Relaxed point defects in NaInGeSe4 (Pnma)

Each is one defect in a periodic cell, named by the atoms that it adds and removes. Nearby atoms may have rearranged, and its site needn't be the most stable one. Unless it was free, the lattice is the bulk crystal's, which may come from another functional.

In in place of one Na atom (Ge8In9Na7Se32, charge +2), loosely relaxed in r2SCAN+rVV10:
56
Lattice="0 8.1618 -6.4165 0 8.1618 6.4165 14.4155 0 0" pbc="T T T"
Se 12.378 8.282 -4.81
Se 8.433 6.162 -4.72
Se 4.824 8.352 -4.741
Se 8.104 10.201 -4.732
Ge 13.376 10.202 -3.868
Na 10.995 6.177 -3.184
In 7.17 8.14 -3.188
In 3.333 10.2 -3.212
In 7.154 12.244 -3.16
Ge 1.235 6.179 -2.657
Se 2.233 4.287 -1.667
Se 6.157 6.1 -1.68
Se 2.303 8.12 -1.663
Se 5.788 10.195 -1.687
Se 2.301 12.282 -1.666
Se 9.364 4.196 -1.595
Se 13.481 6.215 -1.609
Se 9.313 12.339 -1.552
Se 13.476 14.183 -1.613
Se 13.187 2.04 -1.485
Se 9.305 8.08 -1.542
Se 13.2 10.197 -1.524
Ge 8.342 6.108 -0.656
Ge 8.346 14.305 -0.655
In 0.042 4.137 -0.096
Na 3.88 6.145 -0.002
In -0.001 8.184 0.022
Na 10.632 10.214 0.044
In 14.409 12.217 0.019
Na 3.879 14.256 0
Na 10.603 2.061 0.067
Ge 5.942 2.044 0.637
Ge 5.928 10.202 0.695
Se 1.368 6.112 1.43
Se 1.362 14.293 1.428
Se 1.168 2.038 1.49
Se 1.053 10.205 1.527
Se 12.392 3.973 1.617
Se 4.979 8.271 1.635
Se 8.158 10.2 1.615
Se 4.979 12.131 1.637
Se 4.819 3.89 1.684
Se 8.424 6.058 1.696
Se 12.278 8.274 1.66
Se 12.278 12.141 1.667
Ge 13.285 10.206 2.577
Na 10.988 6.09 3.22
In 7.223 8.15 3.169
Na 3.365 10.198 3.23
In 7.209 12.234 3.192
Ge 1.234 6.061 3.762
Se 6.161 6.151 4.74
Se 5.854 10.196 4.739
Se 2.23 7.952 4.754
Se 9.362 8.061 4.83
In 0.033 8.103 6.317

In in place of one Na atom (Ge8In9Na7Se32, charge +1, atomic moments summing to 0.7 μB), relaxed in r2SCAN+rVV10:
56
Lattice="0 8.1618 -6.4165 0 8.1618 6.4165 14.4155 0 0" pbc="T T T"
Se 4.966 8.288 -4.804
Se 12.299 8.279 -4.802
Se 8.478 6.122 -4.706
Se 8.169 10.2 -4.745
Ge 13.296 10.207 -3.869
In 7.205 4.068 -3.193
Na 11.002 6.154 -3.183
In 7.213 8.137 -3.204
In 3.37 10.199 -3.234
In 7.196 12.245 -3.182
Ge 1.194 6.128 -2.622
Se 2.198 4.226 -1.654
Se 6.177 6.116 -1.664
Se 5.874 10.192 -1.686
Se 2.21 12.344 -1.657
Se 9.369 4.205 -1.574
Se 13.429 6.164 -1.59
Se 2.215 8.059 -1.646
Se 9.346 12.343 -1.553
Se 13.425 14.24 -1.589
Se 13.138 2.042 -1.512
Se 9.345 8.067 -1.545
Se 13.163 10.202 -1.525
Ge 8.359 6.123 -0.635
Ge 8.359 14.286 -0.635
In 0.002 4.111 -0.069
Na 10.602 2.056 0.043
Na 3.845 6.145 -0.019
In 14.408 8.167 0.005
Na 10.629 10.211 0.032
In 14.408 12.241 0.001
Na 3.843 14.256 -0.022
Ge 6.007 2.039 0.63
Ge 6.023 10.201 0.682
Se 1.067 2.044 1.477
Se 1.331 6.12 1.455
Se 1.029 10.208 1.517
Se 1.331 14.295 1.456
Se 4.963 3.949 1.613
Se 12.309 3.98 1.621
Se 5.028 8.276 1.61
Se 12.259 8.275 1.637
Se 5.023 12.124 1.61
Se 12.262 12.142 1.64
Se 8.477 6.096 1.711
Se 8.224 10.199 1.678
Ge 13.263 10.208 2.556
Na 10.999 6.106 3.232
In 7.227 8.15 3.201
Na 3.366 10.198 3.195
Ge 1.191 6.119 3.795
Se 5.875 10.193 4.722
Se 6.177 6.129 4.751
Se 2.196 8.018 4.77
Se 9.371 8.046 4.853
In 14.413 8.135 6.349

In in place of one Ge atom (Ge7In9Na8Se32, charge -1), relaxed in r2SCAN+rVV10:
56
Lattice="0 8.1618 -6.4165 0 8.1618 6.4165 14.4155 0 0" pbc="T T T"
Se 12.273 8.273 -4.788
Se 8.53 6.114 -4.706
Se 4.965 8.118 -4.669
Se 8.327 10.199 -4.592
Ge 13.261 10.205 -3.854
Na 11.005 6.127 -3.175
In 7.207 8.145 -3.226
Na 3.441 10.201 -3.236
In 7.174 12.231 -3.197
Ge 1.157 6.123 -2.575
Se 2.161 4.185 -1.66
Se 5.916 10.189 -1.704
Se 9.405 4.168 -1.589
Se 6.222 6.078 -1.648
Se 2.144 8.047 -1.624
Se 9.384 8.012 -1.551
Se 2.144 12.356 -1.627
Se 9.377 12.394 -1.562
Se 13.385 14.29 -1.551
Se 13.112 2.041 -1.498
Se 13.389 6.109 -1.548
Se 13.107 10.202 -1.511
Ge 8.396 6.081 -0.627
Ge 8.401 14.325 -0.629
In 0.022 4.082 0.001
Na 3.844 6.089 -0.03
In 14.401 8.16 -0.004
Na 10.575 10.212 -0.012
In 14.4 12.246 -0.006
Na 3.845 14.315 -0.028
Na 10.563 2.052 0.066
In 5.986 2.041 0.624
Ge 6.049 10.2 0.617
Se 1.036 2.042 1.546
Se 1.294 6.134 1.497
Se 5.064 8.244 1.494
Se 1.011 10.206 1.539
Se 5.068 12.157 1.493
Se 1.293 14.276 1.496
Se 12.279 3.979 1.634
Se 12.243 8.284 1.628
Se 8.243 10.197 1.625
Se 12.245 12.128 1.633
Se 4.951 4.12 1.745
Se 8.517 6.105 1.713
Ge 13.25 10.205 2.575
Na 3.436 10.201 3.095
Na 10.995 6.127 3.236
In 7.207 8.176 3.186
In 7.194 12.207 3.206
Ge 1.156 6.119 3.842
Se 5.9 10.192 4.524
Se 6.223 6.166 4.772
Se 2.159 8.056 4.762
Se 9.404 8.082 4.835
In 0.016 8.161 6.415

One Na vacancy (Ge16In16Na15Se64, charge -1), relaxed in r2SCAN+rVV10:
111
Lattice="0 -8.1618 -12.833 0 8.1618 -12.833 14.4155 -8.1618 0" pbc="T T T"
Ge 13.292 -6.121 -23.089
In 7.206 -4.069 -22.484
Ge 1.137 -2.02 -21.829
Se 5.9 -6.122 -20.983
Se 2.122 -0.063 -20.982
Se 2.151 -3.946 -20.894
Se 6.164 -2.058 -20.93
Se 13.372 -10.215 -20.796
Se 9.356 -8.291 -20.827
Se 9.359 -3.952 -20.828
Se 13.083 -6.123 -20.749
Ge 8.339 -2.037 -19.892
Na 3.783 -1.994 -19.306
In 0.019 0.009 -19.296
Na 10.582 -6.129 -19.218
Ge 6.032 -6.122 -18.64
Se 1.291 -2.046 -17.758
Se 5.026 -4.2 -17.702
Se 5.043 0.127 -17.694
Se 1.017 2.04 -17.728
Se 12.274 -8.043 -17.632
Se 8.198 -6.122 -17.577
Se 12.27 -4.2 -17.635
Se 8.498 -2.049 -17.55
Ge 13.262 -6.119 -16.688
Na 3.378 -6.13 -16.091
In 7.199 -0.002 -16.069
Na 3.378 2.037 -16.078
Na 11.028 -10.2 -16.024
In 7.17 -8.157 -16.036
In 7.172 -4.087 -16.035
Na 11.027 -2.045 -16.022
Ge 1.149 -2.058 -15.417
Se 5.893 2.04 -14.563
Se 6.173 -10.216 -14.518
Se 2.176 -8.278 -14.483
Se 5.877 -6.122 -14.549
Se 2.176 -3.97 -14.484
Se 6.174 -2.028 -14.518
Se 2.149 -0.132 -14.48
Se 2.146 4.205 -14.481
Se 9.355 -12.128 -14.422
Se 13.403 -10.241 -14.36
Se 9.35 -8.297 -14.419
Se 9.351 -3.947 -14.417
Se 13.403 -2.005 -14.361
Se 9.354 -0.112 -14.42
Se 13.133 -14.283 -14.329
Se 13.097 -6.121 -14.345
Ge 8.345 -10.214 -13.468
Ge 8.347 -2.027 -13.469
Na 3.799 -10.197 -12.859
In 14.394 -8.175 -12.851
In 14.393 -4.071 -12.85
Na 3.804 -2.052 -12.855
In 0.054 -8.13 -12.792
Na 10.561 -6.126 -12.82
In 0.057 -4.115 -12.791
Na 10.612 2.051 -12.819
Ge 5.994 -6.122 -12.19
Ge 6.039 2.04 -12.223
Se 5.01 -8.049 -11.277
Se 5.011 -4.196 -11.275
Se 1.291 -2.021 -11.341
Se 5.035 0.123 -11.277
Se 0.992 2.039 -11.317
Se 5.031 3.954 -11.274
Se 1.289 6.101 -11.343
Se 12.274 -12.367 -11.197
Se 12.229 -8.036 -11.218
Se 1.084 -6.124 -11.219
Se 8.182 -6.121 -11.16
Se 12.229 -4.208 -11.216
Se 12.269 0.131 -11.204
Se 8.213 2.041 -11.182
Se 8.486 -10.187 -11.132
Se 8.487 -2.053 -11.132
Ge 13.238 -6.122 -10.268
In 7.205 -0.012 -9.65
Na 3.363 2.032 -9.651
Na 11 -10.195 -9.622
In 7.109 -8.12 -9.608
In 7.112 -4.119 -9.613
Na 11.001 -2.035 -9.624
Ge 1.137 -2.064 -8.994
Se 5.72 -6.117 -8.162
Se 2.12 -4.023 -8.152
Se 6.165 -2.025 -8.097
Se 2.148 -0.137 -8.058
Se 13.372 -10.189 -7.961
Se 9.311 -8.269 -8.005
Se 9.314 -3.971 -8.011
Se 13.101 -6.124 -7.926
Ge 8.338 -2.046 -7.059
In 0.018 -4.093 -6.464
Na 3.779 -2.096 -6.481
In 14.402 -8.172 -6.424
Na 10.577 -6.115 -6.41
In 14.404 -4.074 -6.428
Ge 6.034 -6.12 -5.843
Se 5.039 -4.206 -4.861
Se 1.292 -2.039 -4.924
Se 5.03 0.113 -4.875
Se 0.995 2.039 -4.896
Se 12.237 -8.033 -4.787
Se 8.205 -6.121 -4.772
Se 12.241 -4.207 -4.787
Se 8.498 -2.033 -4.718
Ge 13.247 -6.12 -3.835
In 7.198 -4.079 -3.236
Ge 1.15 -2.029 -2.583

Na in place of one In atom (Ge16In15Na17Se64, charge -2), relaxed in r2SCAN+rVV10:
112
Lattice="0 -8.1618 -12.833 0 8.1618 -12.833 14.4155 -8.1618 0" pbc="T T T"
Ge 13.189 -6.157 -23.144
In 7.22 -4.084 -22.476
Ge 1.237 -2.1 -21.842
Se 5.917 -6.118 -20.978
Se 6.185 -2.049 -20.92
Se 2.201 -0.158 -20.873
Se 13.457 -10.224 -20.812
Se 9.354 -8.304 -20.808
Se 13.134 -6.079 -20.758
Se 2.212 -4 -20.816
Se 9.369 -3.962 -20.827
Ge 8.36 -2.047 -19.885
In 14.392 -8.128 -19.321
Na 10.637 -6.144 -19.259
Na 3.798 -2.036 -19.244
Ge 6.089 -6.121 -18.64
Se 5.079 -4.206 -17.69
Se 1.28 -2.023 -17.746
Se 5.062 0.124 -17.674
Se 0.998 2.022 -17.715
Se 12.25 -8.07 -17.627
Se 8.254 -6.123 -17.581
Se 12.213 -4.239 -17.639
Se 8.538 -2.035 -17.545
Ge 13.233 -6.14 -16.675
Na 3.359 -6.138 -16.09
In 7.228 -4.079 -16.051
Na 3.363 2.042 -16.06
Na 11.059 -10.212 -16.017
In 7.197 -8.157 -16.038
Na 11.11 -2.045 -16.004
In 7.221 0.001 -16.043
Ge 1.173 -2.057 -15.406
Se 2.398 -8.351 -14.577
Se 5.906 -6.11 -14.551
Se 6.184 -10.193 -14.494
Se 2.174 -3.972 -14.47
Se 6.19 -2.046 -14.506
Se 2.183 -0.134 -14.47
Se 5.903 2.033 -14.547
Se 2.218 4.174 -14.469
Se 13.053 -14.258 -14.37
Se 9.364 -12.123 -14.41
Se 13.422 -10.212 -14.355
Se 9.367 -8.283 -14.409
Se 9.375 -3.95 -14.408
Se 13.458 -2.137 -14.429
Se 9.368 -0.122 -14.411
Se 13.127 -6.145 -14.338
Ge 8.361 -10.203 -13.472
Ge 8.363 -2.036 -13.465
Na 3.789 -10.211 -12.865
Na 3.793 -2.053 -12.852
In 14.378 -12.325 -12.844
Na 10.624 -6.109 -12.818
In 0.001 -0.005 -12.836
Na 14.411 -0.012 -12.833
Na 10.629 2.053 -12.811
In 0.043 4.153 -12.835
Ge 6.055 -6.126 -12.21
Ge 6.059 2.04 -12.204
Se 5.052 -8.042 -11.264
Se 5.042 -4.213 -11.265
Se 1.291 -2.025 -11.336
Se 5.053 0.12 -11.266
Se 0.998 2.043 -11.321
Se 5.055 3.961 -11.267
Se 1.366 6.085 -11.303
Se 12.205 -12.337 -11.206
Se 12.235 -8.033 -11.203
Se 8.228 -6.118 -11.168
Se 0.959 -6.038 -11.249
Se 12.248 -4.196 -11.206
Se 8.235 2.031 -11.18
Se 8.515 -10.196 -11.129
Se 8.514 -2.054 -11.123
Se 12.011 0.188 -11.094
Ge 13.247 -6.11 -10.268
Na 3.308 -6.122 -9.669
Na 3.36 2.049 -9.662
Na 11.054 -10.211 -9.613
In 7.197 -8.165 -9.632
In 7.19 -4.085 -9.624
Na 11.063 -2.039 -9.587
In 7.224 -0.006 -9.638
Ge 1.187 -2.026 -8.998
Se 5.88 -6.129 -8.13
Se 6.165 -2.039 -8.094
Se 13.421 -10.187 -7.959
Se 9.357 -8.288 -8.001
Se 9.337 -3.96 -7.984
Se 2.207 -3.926 -8.035
Se 2.169 -0.095 -8.048
Se 13.14 -6.141 -7.928
Ge 8.329 -2.042 -7.037
Na 10.623 -6.126 -6.433
In 0.002 -4.082 -6.42
Na 3.782 -2.019 -6.415
In 0.027 -0.036 -6.355
In 0.002 4.079 -6.42
Ge 6.058 -6.118 -5.791
Se 12.207 -4.167 -4.857
Se 1.285 -2.084 -4.917
Se 5.068 0.137 -4.869
Se 0.962 2.058 -4.861
Se 12.216 -8.008 -4.803
Se 8.233 -6.114 -4.756
Se 5.049 -4.204 -4.847
Se 8.501 -2.046 -4.698
Ge 13.181 -6.068 -3.832
In 7.198 -4.079 -3.2
Ge 1.228 -2.009 -2.531
